Relaxed surfaces of RhBi (P63/mmc)

Miller indices refer to the conventional cell with roughly a = 4.1 Å, c = 5.7 Å. A slab's termination, or an adsorbate's site, needn't be the most stable one. Unless it was free, the lattice is the bulk crystal's, which may come from another functional.

A (10-11) slab (10 Bi and 10 Rh atoms), relaxed in r2SCAN+rVV10 with the first 8 atoms held:
20
Lattice="4.1105 0 0 2.0553 6.6935 0 0 0 28.277" pbc="T T F"
Bi 4.111 2.338 11.501
Rh 2.055 0.507 11.752
Bi 2.055 5.369 12.003
Rh 2.055 2.907 13.259
Bi 2.055 0.445 14.515
Rh 2.055 5.307 14.767
Bi 4.111 3.476 15.018
Rh 4.111 1.014 16.274
Rh 2.055 6.629 7.498
Bi 2.055 4.154 8.39
Rh 4.111 2.393 8.846
Bi 2.055 0.529 8.995
Rh 4.111 4.778 10.276
Bi 2.055 5.271 17.604
Rh 4.111 3.437 17.799
Bi 2.055 1.585 17.984
Rh 4.111 5.836 19.366
Rh 2.055 1.645 20.589
Bi 4.111 3.404 20.587
Bi 2.055 6.554 21.118
